Relaxed structures from a DFT study of these cases:
- cleavage on the (010) plane of TiSi2 (Fddd); C54 structure, axes b < a < c
- the (010) surface of TiSi2 (Fddd); C54 structure, axes b < a < c, cut between atomic planes 1.20 Å apart, with Ti and Si outermost on both sides

They can include metastable forms, forms that only their symmetry keeps from distorting, and reference structures, such as a clean host or a free molecule. Many lattices were held, and may come from another functional. Learned potentials proposed many of the starting structures, and made any amorphous part.

A slab (28 Si and 14 Ti atoms, net moment 0.5 μB), relaxed in r2SCAN with the first 9 atoms held:
42
Lattice="5.9224 0 0 0.1979 5.9191 0 0 0 29.2" pbc="T T F"
Ti 0 0 13.422
Si 3.991 1.997 13.422
Si 2.129 3.922 13.422
Si 2.03 0.962 14.618
Ti 0.099 2.96 14.618
Si 4.09 4.957 14.618
Si 4.992 0.962 15.813
Ti 3.06 2.96 15.813
Si 1.129 4.957 15.813
Ti 3.059 2.834 6.361
Si 1.124 4.417 6.561
Si 4.878 4.038 7.426
Si 1.07 1.986 7.52
Ti 3.006 5.908 7.46
Si 3.991 1.938 8.57
Ti 0.198 5.885 8.604
Si 2.19 3.866 8.718
Si 2.023 0.939 9.848
Ti 5.985 2.967 9.818
Si 4.073 4.991 9.861
Si 5.002 0.965 11.035
Ti 3.072 2.944 11.031
Si 1.108 4.951 11.045
Ti 2.953 0.003 12.226
Si 1.035 1.999 12.231
Si 5.08 3.925 12.24
Si 1.016 1.99 16.987
Si 5.1 3.929 17.002
Ti 3.159 5.918 17.007
Ti 5.905 0.028 18.221
Si 4.003 2.012 18.203
Si 2.123 3.886 18.171
Si 2.077 0.993 19.374
Ti 0.104 2.906 19.439
Si 4.029 4.964 19.362
Si 1.236 4.963 20.349
Ti 3.08 2.968 20.615
Si 4.915 1.037 20.822
Si 5.119 4.208 21.643
Si 1.14 1.684 21.746
Ti 3.11 5.754 21.769
Si 1.392 3.954 22.529

A slab (28 Si and 14 Ti atoms), relaxed in r2SCAN with the first 12 atoms held:
42
Lattice="5.9224 0 0 0.1979 5.9191 0 0 0 28" pbc="T T F"
Ti 0 0 12.227
Si 3.991 1.997 12.227
Si 2.13 3.922 12.227
Si 2.031 0.963 13.422
Ti 0.099 2.96 13.422
Si 4.09 4.957 13.422
Si 4.992 0.963 14.618
Ti 3.06 2.96 14.618
Si 1.129 4.957 14.618
Ti 2.961 0 15.813
Si 1.03 1.997 15.813
Si 5.091 3.922 15.813
Ti 2.959 0 6.289
Si 1.402 1.927 6.502
Si 4.71 3.989 6.504
Si 4.046 1.876 7.417
Si 2.074 4.039 7.416
Ti 6.12 5.917 7.453
Ti 6.021 2.96 8.607
Si 2.044 0.897 8.682
Si 4.075 5.022 8.683
Ti 3.06 2.959 9.815
Si 5.016 0.965 9.854
Si 1.104 4.954 9.854
Ti 2.961 0.001 11.041
Si 1.04 2.014 11.05
Si 5.08 3.906 11.05
Ti 0.001 0 16.999
Si 4.002 2.014 16.989
Si 2.119 3.906 16.99
Si 2.056 0.965 18.186
Ti 0.099 2.961 18.225
Si 4.066 4.955 18.186
Si 5.007 0.897 19.357
Ti 3.061 2.96 19.433
Si 1.115 5.023 19.358
Ti 2.962 0.003 20.587
Si 1.086 1.881 20.624
Si 5.036 4.044 20.623
Si 4.372 1.93 21.536
Si 1.757 3.993 21.537
Ti 0.003 0.001 21.751
